Relaxed structures: amorphous SiO2/HfO2 with an oxide layer of 50% Al and 50% Mo

Each slab has the added oxide between SiO2 below and HfO2 above. Learned potentials melted, quenched and relaxed it. DFT then relaxed only its middle, for up to 12 steps.

A slab (Al4Hf24Mo4O114Si24), relaxed in r2SCAN:
170
Lattice="10.5 0 0 0 10.5 0 0 0 30" pbc="T T F"
O 4.267 8.167 5.416
O 4.216 2.88 5.544
O 5.078 5.465 5.469
O 3.462 0.288 5.659
O 1.594 2.156 5.938
O 9.48 2.924 5.856
O 6.843 3.628 5.908
Si 5.203 6.975 6.095
O 1.657 8.867 6.055
Si 3.172 1.799 6.215
Si 5.261 3.991 6.169
O 6.788 7.422 6.197
Si 3.259 9.254 6.166
O 10.28 0.239 6.291
O 8.656 5.58 6.378
O 9.494 8.159 6.427
Si 0.085 1.847 6.487
Si 8.335 3.964 6.483
Si 0.212 9.227 6.778
Si 8.275 7.118 6.859
O 4.516 6.729 7.535
O 3.715 9.208 7.736
O 3.427 1.845 7.826
O 4.916 3.97 7.781
O 0.013 2.103 8.089
O 8.313 3.641 8.063
O 0.502 9.185 8.397
O 8.092 7.309 8.479
Si 3.869 7.798 8.534
Si 4.4 2.756 8.755
Si 9.313 2.744 8.957
O 2.362 7.375 8.962
O 5.733 1.923 9.15
O 10.349 6.764 9.348
Si 0.957 7.95 9.424
O 8.315 1.805 9.822
O 4.766 7.96 9.85
Si 8.842 7.064 9.862
O 3.713 3.507 9.982
O 10.033 3.686 10.069
Si 6.8 1.397 10.232
O 6.894 10.287 10.215
O 8.872 8.485 10.638
O 8.111 5.955 10.798
O 1.29 8.005 11.047
Si 7.671 9.366 11.288
Si 3.144 4.015 11.4
Si 5.126 7.673 11.392
O 1.686 3.358 11.549
Si 0.2 4.013 11.49
O 2.911 5.648 11.505
O 5.546 6.096 11.569
O 6.239 1.879 11.683
O 0.359 5.629 11.727
O 6.558 8.324 11.789
Si 1.627 6.622 11.88
Si 7.06 5.745 12.013
O 4.037 8.277 12.381
O 4.134 3.358 12.52
O 8.261 10.189 12.517
Si 5.002 1.988 12.717
O 7.053 4.231 12.692
O 4.13 0.659 12.751
O 9.923 3.513 12.782
O 1.741 7.069 13.442
O 7.535 6.373 13.499
Al 4.139 9.598 13.507
O 0.257 9.255 13.744
Al 9.131 9.749 13.892
Si 7.426 4.873 14.171
O 5.581 2.116 14.308
Si 1.457 8.396 14.29
Al 10.239 3.925 14.413
O 2.754 9.322 14.632
O 5.444 9.454 14.637
O 0.709 2.416 14.875
O 9.176 0.616 15.044
O 8.639 4.283 14.995
O 8.455 8.469 14.955
O 6.095 4.708 15.193
O 0.743 5.039 15.317
Mo 5.657 3.056 15.859
O 1.277 7.96 15.919
Mo 10.491 1.302 16.01
Si 5.58 9.086 16.163
O 6.3 7.576 16.376
O 1.311 0.208 16.5
Mo 8.09 8.238 16.655
Al 2.365 9.238 16.679
O 6.949 2.51 16.771
Hf 0.808 6.158 16.801
O 4.231 2.966 16.933
O 6.839 9.783 16.928
O 9.267 6.703 17.036
O 4.159 9.419 16.95
O 9.789 2.515 17.102
O 9.243 9.504 17.227
O 2.972 6.36 17.555
O 5.424 5.008 18.459
O 0.464 5.122 18.504
O 2.256 8.839 18.482
O 5.23 0.944 18.838
O 2.729 1.034 18.859
Mo 4.088 6.089 18.924
O 7.811 7.896 18.858
O 10.462 0.899 18.972
O 7.993 0.967 18.983
O 8.247 4.472 18.973
O 4.836 7.817 19.001
O 10.398 7.993 18.998
Hf 3.992 2.579 19.054
Hf 9.193 2.595 19.102
O 3.06 4.407 19.148
Hf 4.03 9.813 19.116
Hf 9.29 6.297 19.244
Hf 9.303 9.758 19.303
O 0.271 2.949 20.333
Hf 1.398 8.118 20.328
Hf 1.401 1.024 20.394
Hf 6.599 0.977 20.382
O 5.525 2.885 20.357
Hf 6.73 4.524 20.381
Hf 1.43 4.607 20.359
Hf 6.497 7.909 20.435
O 2.844 6.449 20.506
O 5.5 9.688 20.581
O 5.474 6.11 20.667
O 0.259 6.237 20.751
O 0.266 9.756 20.777
O 2.816 9.754 20.826
O 2.782 2.646 20.851
O 8.01 2.719 20.859
O 8.01 6.275 20.861
O 7.984 9.689 20.859
O 1.647 1 22.496
O 6.896 0.997 22.497
O 1.646 4.498 22.498
O 6.894 4.5 22.498
O 1.646 7.999 22.495
O 6.897 7.995 22.496
O 4.174 1 22.697
O 9.426 0.996 22.696
O 4.174 4.502 22.696
O 9.424 4.494 22.697
O 4.175 8 22.695
O 9.425 7.997 22.694
Hf 8.313 2.745 22.982
Hf 3.064 2.75 22.981
Hf 8.314 6.246 22.981
Hf 3.063 6.251 22.981
Hf 3.064 9.749 22.981
Hf 8.315 9.748 22.981
Hf 0.402 0.995 24.084
Hf 5.649 0.998 24.083
Hf 0.4 4.494 24.084
Hf 5.649 4.499 24.085
Hf 0.399 7.995 24.082
Hf 5.652 7.998 24.083
O 1.697 2.747 24.454
O 6.944 2.747 24.453
O 9.756 2.745 24.509
O 4.504 2.751 24.509
O 1.698 6.249 24.455
O 9.757 6.246 24.506
O 4.506 6.252 24.508
O 6.948 6.25 24.456
O 1.697 9.747 24.454
O 4.506 9.748 24.508
O 9.756 9.746 24.508
O 6.946 9.75 24.453

A slab (Al4Hf24Mo4O114Si24), relaxed in r2SCAN:
170
Lattice="10.5 0 0 0 10.5 0 0 0 30" pbc="T T F"
O 6.141 0.869 5.35
O 5.346 5.989 5.528
O 4.824 8.987 5.471
O 8.602 1.873 5.637
O 6.362 3.542 5.576
O 3.577 0.885 5.97
Si 7.016 2.098 5.977
Si 4.957 0.007 6.078
O 0.947 1.643 6.111
O 10.083 3.88 6.1
Si 5.143 7.518 6.138
O 1.465 5.712 6.204
O 9.335 6.486 6.161
Si 9.977 2.309 6.445
Si 5.979 4.816 6.506
O 6.708 7.78 6.618
Si 10.425 5.354 6.656
Si 2.174 0.802 6.791
O 1.809 9.721 6.762
Si 7.979 6.825 7.036
O 3.753 7.246 7.001
O 7.331 5.355 7.225
Si 2.366 6.455 7.355
O 6.782 2.084 7.589
O 5.356 10.391 7.675
O 5.014 4.557 7.787
O 1.222 7.476 7.9
O 9.706 1.882 7.992
Si 1.21 9.049 8.11
O 10.347 5.186 8.271
Si 6.513 0.741 8.446
O 2.41 1.189 8.387
O 8.545 7.534 8.356
O 10.334 9.829 8.385
O 2.702 5.34 8.482
O 7.905 10.429 8.465
Si 9.359 0.531 8.826
Si 4.13 4.897 9.103
O 2.087 9.274 9.431
Si 2.591 0.266 9.727
O 6.168 1.259 9.936
Si 10.25 5.332 9.895
Si 8.254 7.416 9.94
O 3.926 3.559 9.998
O 4.783 5.984 10.102
O 6.652 7.744 10.195
O 8.717 5.884 10.258
O 4.056 10.41 10.265
O 9.556 0.89 10.383
O 0.035 3.849 10.529
O 0.718 6.334 10.707
O 1.716 1.032 10.834
O 9.009 8.515 10.844
Si 5.198 0.67 11.078
Si 5.613 6.931 11.101
Si 0.238 0.879 11.493
Si 3.719 3.214 11.558
O 4.394 1.795 11.924
Si 0.599 3.604 12.048
O 7.53 3.388 12.135
O 2.255 3.507 12.074
O 6.673 6.118 12.102
O 4.578 7.643 12.134
O 6.012 10.21 12.053
O 0.221 9.965 12.249
O 4.765 4.168 12.43
Si 9.51 8.887 12.356
O 0.071 2.131 12.499
Al 0.667 6.392 12.476
Mo 6.503 4.476 12.871
O 0.166 4.792 13.01
O 2.303 6.574 13.081
O 10.054 7.589 13.096
O 8.348 9.712 13.147
Si 3.699 7.172 13.424
Si 6.835 10.152 13.453
O 6.59 1.073 14.2
O 4.73 6.071 14.212
O 6.212 8.991 14.383
O 6.724 4.395 14.637
O 3.457 8.299 14.629
O 4.502 3.12 15.29
Al 4.866 9.104 15.378
Al 5.637 1.65 15.51
Mo 4.717 4.852 15.632
O 1.612 2.794 15.906
O 4.608 0.26 16.058
O 0.668 7.074 16.054
O 3.23 5.547 16.277
O 8.302 6.202 16.314
O 9.502 3.795 16.551
Hf 2.567 7.534 16.648
O 10.162 0.934 16.74
O 6.674 2.356 16.703
O 4.818 7.997 16.766
Mo 0.303 2.595 16.936
O 5.837 5.043 16.975
Mo 9.617 7.088 16.986
O 9.288 8.801 17.165
Hf 7.607 3.874 17.316
O 2.6 9.417 17.528
Al 3.857 0.239 17.679
O 6.908 10.018 17.756
Hf 8.694 0.184 18.017
O 3.815 1.8 18.38
Hf 5.925 8.422 18.368
O 9.973 6.199 18.523
O 2.159 6.962 18.461
O 8.403 2.196 18.608
O 0.856 2.813 18.643
O 7.487 7.356 18.972
O 4.589 9.847 19.064
O 7.412 4.459 19.294
O 4.533 7.359 19.46
Hf 2.883 8.721 19.582
O 4.535 4.211 19.755
O 0.78 8.501 19.777
O 9.317 10.24 19.756
Hf 0.751 6.512 20.113
Hf 4.317 2.358 20.156
Hf 7.949 6.137 20.39
Hf 8.075 2.878 20.454
O 1.98 4.948 20.454
O 2.183 10.36 20.549
Hf 0.847 3.331 20.618
O 9.604 4.505 20.613
Hf 4.186 5.867 20.683
O 6.229 2.11 20.953
Hf 0.357 9.976 20.991
O 9.794 1.91 21.132
O 2.551 2.316 21.12
O 9.57 7.137 21.137
O 2.587 7.257 21.128
O 6.118 6.323 21.204
O 0.833 3.398 22.748
O 4.327 3.4 22.746
O 7.834 3.397 22.745
O 0.832 8.647 22.743
O 4.327 8.649 22.743
O 7.834 8.648 22.74
O 0.836 0.871 22.937
O 4.335 0.875 22.937
O 7.836 0.873 22.938
O 0.837 6.119 22.939
O 4.334 6.123 22.938
O 7.836 6.121 22.932
Hf 2.584 1.992 23.23
Hf 6.086 1.989 23.229
Hf 9.587 1.989 23.23
Hf 2.585 7.24 23.229
Hf 6.087 7.239 23.224
Hf 9.587 7.238 23.225
Hf 0.836 4.654 24.332
Hf 4.335 4.657 24.329
Hf 7.837 4.655 24.325
Hf 0.835 9.902 24.327
Hf 4.334 9.906 24.327
Hf 7.836 9.902 24.326
O 2.584 3.364 24.702
O 6.084 3.365 24.697
O 9.586 3.362 24.7
O 2.583 8.614 24.698
O 6.085 8.613 24.692
O 9.584 8.611 24.695
O 2.586 0.555 24.756
O 6.085 0.553 24.755
O 9.586 0.552 24.757
O 2.587 5.806 24.759
O 6.088 5.805 24.752
O 9.584 5.805 24.754

A slab (Al4Hf24Mo4O114Si24), relaxed in r2SCAN:
170
Lattice="10.5 0 0 0 10.5 0 0 0 30" pbc="T T F"
O 1.266 4.502 5.454
O 9.204 5.132 5.631
O 0.423 7.21 5.563
O 2.024 1.841 5.78
O 6.231 4.824 5.819
O 1.295 9.807 5.847
O 7.524 7.031 5.888
Si 0.225 5.643 6.019
O 9.134 9.117 6.002
O 6.347 9.361 5.969
O 3.734 3.728 6.163
Si 7.704 5.474 6.226
Si 2.143 3.384 6.283
Si 0.193 8.676 6.287
Si 7.675 8.526 6.449
O 3.873 10.435 6.371
Si 2.305 0.413 6.513
Si 4.957 4.532 6.848
Si 5.14 9.681 7.044
O 4.251 5.845 7.486
O 0.579 5.734 7.612
O 1.551 3.405 7.825
O 7.866 5.01 7.774
O 4.654 8.32 7.784
O 0.396 8.59 7.879
O 2.048 0.667 8.097
O 5.615 3.677 8.064
O 7.579 8.41 8.075
O 5.914 10.472 8.246
O 7.849 2.363 8.514
Si 7.139 3.821 8.594
Si 4.088 7.032 8.573
Si 1.022 4.642 8.737
O 2.556 7.418 8.924
Si 7.001 9.549 9.069
Si 1.189 8.236 9.227
O 8.236 0.017 9.431
O 2.494 4.849 9.574
Si 2.001 0.585 9.698
Si 7.723 1.479 9.855
O 0.081 4.054 9.944
O 4.935 6.717 9.897
O 0.208 7.255 10.034
O 3.546 0.813 10.07
O 7.084 4.336 10.118
O 1.503 9.587 10.073
O 6.165 1.605 10.255
O 1.092 1.69 10.475
O 6.379 9.136 10.511
Si 4.716 1.508 10.911
Si 3.161 4.291 10.945
O 8.581 1.921 11.105
O 4.255 3.095 11.054
Si 0.605 3.071 11.194
O 8.825 5.928 11.252
Si 7.506 5.059 11.496
Si 4.945 6.689 11.521
Si 10.057 6.932 11.477
O 3.673 5.622 11.802
O 1.927 3.796 11.873
O 6.311 6.024 12.001
Si 5.782 9.465 12.013
O 4.965 0.402 12.105
O 9.425 8.315 12.093
O 4.756 8.168 12.165
O 0.722 6.306 12.371
O 10.2 2.958 12.523
Si 8.607 2.569 12.605
O 7.728 3.923 12.609
O 6.906 9.553 13.166
Hf 2.18 5.772 13.596
O 8.089 1.557 13.701
Mo 9.621 8.779 13.907
O 0.644 9.483 13.97
O 4.09 6.368 14.216
Al 7.31 0.206 14.447
O 1.891 7.314 14.699
O 9.71 7.297 14.694
O 1.538 4.429 14.874
O 8.68 9.847 15.243
O 9.232 4.268 15.338
O 5.651 3.21 15.461
Mo 3.629 7.609 15.483
O 5.165 8.522 15.684
O 6.147 0.331 15.772
Mo 0.198 4.39 16.158
O 2.704 9.247 16.155
Mo 5.74 2.026 16.641
O 0.457 0.506 16.7
O 3.596 6.633 16.881
Al 9.073 9.453 17.03
Si 1.457 9.766 16.988
O 3.986 1.647 17.059
O 0.285 5.896 17.107
O 0.216 8.634 17.102
Al 5.973 9.282 17.129
O 7.499 2.042 17.187
O 0.357 3.022 17.237
O 7.582 8.511 17.242
Al 0.339 7.205 18.245
O 5.362 8.128 18.439
O 5.821 0.087 18.479
O 8.416 5.203 18.473
O 2.011 10.299 18.494
O 9.029 10.47 18.533
Hf 0.295 1.36 18.602
O 2.65 5.057 18.608
O 5.598 2.659 18.66
O 5.6 5.617 18.769
Hf 7.324 6.861 18.811
O 1.909 7.641 18.887
Hf 3.8 6.704 19.011
O 9.312 7.621 18.993
Hf 3.772 1.614 19.114
Hf 7.473 1.611 19.198
O 1.885 2.367 19.335
O 9.351 2.507 19.386
Hf 2.189 4.207 20.236
Hf 5.608 4.252 20.243
Hf 8.938 4.381 20.164
Hf 5.551 9.378 20.214
O 7.264 8.287 20.309
Hf 1.979 9.181 20.336
Hf 9.177 9.226 20.342
O 0.314 0.286 20.518
O 3.964 3.049 20.503
O 7.256 3.107 20.524
O 0.331 5.072 20.538
O 3.842 8.239 20.471
O 3.887 0.281 20.6
O 7.315 0.286 20.717
O 7.329 5.668 20.724
O 3.843 5.572 20.762
O 0.338 8.276 20.87
O 2.086 4.431 22.368
O 5.59 4.422 22.371
O 9.086 4.426 22.368
O 2.081 9.677 22.367
O 5.587 9.673 22.373
O 9.078 9.676 22.371
O 2.086 1.701 22.569
O 5.587 1.698 22.576
O 9.084 1.702 22.572
O 5.583 6.947 22.561
O 2.084 6.953 22.553
O 9.081 6.951 22.558
Hf 0.333 5.836 22.846
Hf 0.333 0.587 22.857
Hf 3.834 0.587 22.863
Hf 7.335 0.584 22.864
Hf 3.832 5.834 22.851
Hf 7.333 5.832 22.851
Hf 2.083 8.417 23.947
Hf 9.082 8.415 23.95
Hf 2.087 3.173 23.953
Hf 5.588 3.169 23.958
Hf 9.088 3.172 23.956
Hf 5.584 8.415 23.951
O 0.335 4.462 24.319
O 3.833 4.46 24.323
O 7.338 4.459 24.326
O 0.329 9.706 24.322
O 3.829 9.705 24.325
O 7.332 9.703 24.331
O 0.337 2.021 24.384
O 3.836 2.021 24.39
O 7.338 2.019 24.392
O 0.334 7.266 24.373
O 3.831 7.265 24.377
O 7.333 7.263 24.378

A slab (Al4Hf24Mo4O114Si24), relaxed in r2SCAN:
170
Lattice="10.5 0 0 0 10.5 0 0 0 30" pbc="T T F"
O 4.432 2.27 5.34
O 1.666 3.479 5.457
O 6.175 0.134 5.625
O 9.395 3.806 5.684
O 7.003 2.709 5.758
O 8.606 9.774 6.009
Si 5.783 1.675 6.067
Si 3.135 2.977 6.073
O 7.207 5.324 6.3
O 6.801 7.912 6.282
O 0.163 8.031 6.332
Si 0.353 3.848 6.408
Si 7.929 3.869 6.411
Si 7.053 9.508 6.452
O 0.58 0.2 6.566
O 3.737 4.37 6.638
Si 10.016 9.482 6.749
O 2.503 6.864 6.785
O 0.433 5.36 7.025
O 2.725 1.775 7.079
Si 6.63 6.561 7.187
Si 0.928 6.899 7.238
Si 3.577 5.791 7.384
O 5.041 6.431 7.476
Si 1.262 1.297 7.568
O 0.365 2.667 7.555
O 5.627 1.62 7.702
O 8.175 3.65 7.997
O 6.676 9.743 8.025
O 9.646 9.429 8.317
O 7.392 6.573 8.632
Si 6.426 0.661 8.759
O 2.892 5.455 8.815
O 0.65 7.372 8.793
O 1.536 0.612 8.997
O 7.923 1.244 9.022
Si 8.218 2.783 9.328
Si 10.166 8.507 9.521
O 5.616 0.418 10.138
Si 7.953 6.605 10.141
O 9.569 2.947 10.231
O 6.955 3.26 10.235
O 8.88 7.906 10.275
Si 2.882 5.401 10.415
O 8.978 5.395 10.483
Si 1.453 0.16 10.555
O 0.301 9.525 10.608
O 2.597 3.859 10.764
O 1.641 6.316 10.966
O 4.182 6.059 11.117
O 6.739 6.538 11.193
O 2.68 9.81 11.234
O 1.362 1.541 11.432
Si 9.402 4.11 11.355
Si 5.198 0.849 11.647
O 3.941 1.844 11.584
Si 2.555 2.636 11.83
Si 6.816 3.173 11.861
Si 5.521 5.835 11.999
O 5.642 4.217 12.144
O 6.435 1.671 12.314
O 0.217 4.496 12.25
Si 0.827 6.044 12.298
O 8.27 3.655 12.412
O 4.789 10.1 12.618
O 10.192 7.045 12.775
Si 3.226 9.671 12.76
O 2.345 3.195 13.298
O 3.038 8.213 13.437
O 5.558 6.297 13.534
O 10.049 10.477 13.478
O 1.898 5.871 13.577
O 2.377 0.189 13.749
Al 1.137 4.037 14.283
Mo 0.714 0.715 14.423
Al 9.981 6.917 14.5
Si 2.426 7.175 14.527
O 0.248 2.425 14.568
O 6.795 3.593 14.565
Al 6.037 5.233 14.808
O 10.199 5.201 14.927
O 0.992 7.74 15.151
O 4.572 1.901 15.502
O 8.96 7.983 15.459
O 3.306 6.699 15.735
Mo 6.092 2.528 15.858
O 1.815 4.244 15.941
O 4.926 4.506 15.902
O 7.197 6.088 15.883
O 0.565 10.434 16.041
O 7.069 0.98 16.15
Hf 0.06 8.638 16.915
Hf 0.132 4.885 16.976
Hf 3.373 5.005 16.99
Mo 7.836 7.318 16.988
O 6.532 8.531 17.045
O 3.958 9.179 17.259
O 9.812 6.728 17.357
O 6.489 3.208 17.5
O 8.842 9.207 17.74
O 9.825 3.408 17.8
Hf 7.1 10.384 17.831
O 3.639 3.385 18.137
O 1.558 5.414 18.321
O 1.545 8.286 18.252
O 3.992 6.488 18.448
O 7.656 6.509 18.582
Mo 3.385 8.325 18.576
O 5.472 0.909 18.705
O 8.274 1.264 18.956
O 0.982 1.575 19.061
Al 9.905 2.7 19.442
Hf 6.656 2.788 19.423
Hf 2.458 3.006 19.607
O 4.77 8.402 19.848
O 2.952 9.88 19.783
O 6.893 9.652 19.902
O 8.396 3.71 19.988
O 5.963 4.547 20.049
O 0.637 3.847 20.206
Hf 1.258 5.741 20.394
O 10.175 9.519 20.387
Hf 4.987 10.449 20.388
Hf 1.233 0.226 20.481
Hf 8.013 5.65 20.451
Hf 4.636 6.058 20.451
Hf 8.527 0.034 20.61
O 3.101 4.619 20.596
O 9.864 6.462 20.812
O 3.006 1.599 20.945
O 2.793 7.047 20.941
O 6.376 1.526 21.022
O 9.901 1.585 20.995
O 6.477 6.822 21.057
O 1.191 0.382 22.612
O 4.692 0.386 22.612
O 8.199 0.381 22.613
O 1.19 5.631 22.613
O 4.689 5.634 22.611
O 8.198 5.633 22.613
O 1.19 2.91 22.808
O 4.687 2.913 22.805
O 8.188 2.91 22.81
O 1.187 8.16 22.811
O 4.687 8.161 22.808
O 8.184 8.159 22.811
Hf 2.938 1.798 23.095
Hf 6.437 1.8 23.096
Hf 9.939 1.797 23.096
Hf 2.936 7.049 23.097
Hf 6.435 7.048 23.098
Hf 9.936 7.047 23.098
Hf 1.19 4.383 24.197
Hf 4.688 4.384 24.195
Hf 8.191 4.383 24.197
Hf 1.188 9.634 24.197
Hf 4.688 9.634 24.197
Hf 8.188 9.633 24.197
O 2.937 0.429 24.568
O 6.44 0.428 24.567
O 9.94 0.427 24.57
O 2.94 3.238 24.622
O 6.436 3.239 24.621
O 9.939 3.237 24.619
O 2.938 5.679 24.57
O 6.439 5.678 24.567
O 9.94 5.678 24.572
O 2.938 8.489 24.623
O 6.434 8.487 24.625
O 9.935 8.487 24.622

A slab (Al4Hf24Mo4O114Si24), relaxed in r2SCAN:
170
Lattice="10.5 0 0 0 10.5 0 0 0 30" pbc="T T F"
O 7.487 4.775 5.357
O 4.785 4.361 5.466
O 6.222 2.207 5.629
O 2.153 3.563 5.826
O 9.976 4.324 5.79
O 9.567 6.902 5.822
Si 6.265 3.812 5.915
O 1.538 8.068 6.042
O 0.274 1.742 6.116
Si 8.825 5.439 6.12
O 9.984 9.557 6.211
O 6.051 10.086 6.189
O 8.296 1.01 6.282
Si 3.409 4.463 6.349
Si 0.625 3.317 6.36
O 2.889 5.972 6.371
O 4.306 8.141 6.446
Si 6.728 1.001 6.613
Si 10.488 8.053 6.56
Si 9.77 0.587 6.703
Si 2.859 7.511 6.81
Si 5.507 8.925 7.192
O 6.395 3.799 7.535
O 8.242 5.737 7.606
O 6.797 7.999 7.63
O 0.604 3.731 7.914
O 3.838 4.085 7.883
O 6.477 1.127 8.241
O 0.049 7.833 8.212
O 9.853 0.628 8.31
Si 7.15 6.618 8.423
O 2.609 7.785 8.394
Si 5.287 4.387 8.545
O 4.895 9.647 8.51
O 5.663 5.964 8.611
O 1.491 9.95 8.915
Si 1.324 8.349 9.1
Si 5.505 0.388 9.328
Si 0.416 0.478 9.479
Si 0.665 3.473 9.493
O 1.398 1.849 9.723
O 7.798 7.042 9.844
O 4.204 1.251 9.892
O 1.854 4.437 9.964
O 5.406 3.826 10.059
O 9.808 3.419 10.303
O 6.449 10.322 10.495
O 1.418 8.06 10.674
O 10.188 0.011 10.816
Si 2.862 1.438 10.779
O 7.525 1.94 11.421
Si 7.833 6.7 11.442
O 2.384 0.081 11.457
Si 2.482 4.393 11.464
Si 5.373 4.608 11.504
O 3.858 5.224 11.589
O 6.566 5.673 11.57
O 2.841 2.787 11.666
O 9.348 6.088 11.684
Al 8.906 2.961 11.786
Si 7.045 0.487 11.859
O 1.312 5.015 12.347
Si 9.93 0.41 12.403
Mo 1.668 8.905 12.37
O 7.566 7.873 12.5
O 10.09 1.96 12.604
O 8.418 10.34 12.646
O 5.551 3.669 12.814
Si 0.058 5.965 12.78
O 6.018 0.001 13.001
O 8.183 3.923 13.04
O 0.692 7.468 13.008
O 3.107 8.604 13.137
O 0.517 10.064 13.278
Si 6.822 3.761 13.833
Hf 6.95 9.034 14.037
O 10.062 5.367 14.134
O 6.857 2.359 14.711
O 6.006 7.516 14.853
O 6.629 4.913 14.958
O 8.418 6.67 15.599
O 8.348 9.195 15.569
O 5.913 10.257 15.619
Si 6.779 6.371 15.662
O 2.281 0.471 16.002
Hf 9.712 4.853 15.98
Mo 5.999 1.439 16.059
O 0.973 4.17 16.141
O 0.387 8.699 16.216
O 4.444 2.039 16.269
Mo 9.373 8.121 16.63
O 8.796 3.403 16.996
O 6.535 6.333 17.242
O 10.179 6.363 17.256
O 10.451 1.036 17.444
Mo 1.729 1.143 17.431
Al 2.064 4.547 17.377
O 3.113 5.886 17.407
O 6.817 1.596 17.672
O 2.371 2.789 17.795
Hf 8.92 2.038 18.382
O 9.072 8.332 18.427
O 2.27 0.223 18.939
O 1.335 5.057 19.035
O 4.877 7.648 19.083
O 1.498 7.77 19.098
O 8.183 0.232 19.151
O 4.902 5.089 19.198
Hf 6.475 6.375 19.194
Hf 3.201 6.549 19.246
O 5.007 10.422 19.236
O 8.442 5.62 19.311
Hf 10.307 6.602 19.325
Al 6.525 1.028 19.586
O 10.138 2.977 19.835
Al 3.69 1.092 19.897
O 7.6 2.62 19.891
O 5.162 2.15 19.981
O 2.875 2.634 20.493
O 6.947 7.995 20.453
Hf 5.04 9 20.628
Hf 1.498 9.178 20.643
Hf 8.568 9.373 20.582
Hf 1.323 3.833 20.652
Hf 4.718 3.903 20.715
Hf 8.48 4.165 20.689
O 10.143 7.997 20.777
O 3.204 8.03 20.9
O 6.605 5.036 21.101
O 3.066 5.192 21.06
O 10.271 5.256 21.14
O 10.307 10.47 21.117
O 3.231 0.006 21.208
O 6.71 0.018 21.169
O 1.447 4.049 22.783
O 4.949 4.046 22.782
O 8.444 4.048 22.781
O 1.451 9.299 22.788
O 4.945 9.297 22.781
O 8.446 9.297 22.784
O 1.447 1.327 22.98
O 4.945 1.326 22.98
O 8.446 1.324 22.978
O 1.447 6.577 22.978
O 4.947 6.575 22.976
O 8.447 6.576 22.978
Hf 3.196 0.212 23.269
Hf 6.694 0.213 23.266
Hf 10.196 0.214 23.268
Hf 3.197 5.463 23.264
Hf 6.696 5.463 23.265
Hf 10.196 5.464 23.265
Hf 1.446 2.8 24.368
Hf 4.946 2.8 24.369
Hf 8.445 2.801 24.366
Hf 1.448 8.048 24.37
Hf 4.947 8.049 24.366
Hf 8.447 8.049 24.369
O 3.197 4.095 24.74
O 6.696 4.097 24.742
O 10.193 4.096 24.739
O 3.2 9.344 24.746
O 6.694 9.346 24.741
O 10.195 9.345 24.744
O 3.194 1.653 24.795
O 6.697 1.654 24.791
O 10.196 1.655 24.793
O 3.198 6.902 24.791
O 6.697 6.904 24.79
O 10.198 6.903 24.792
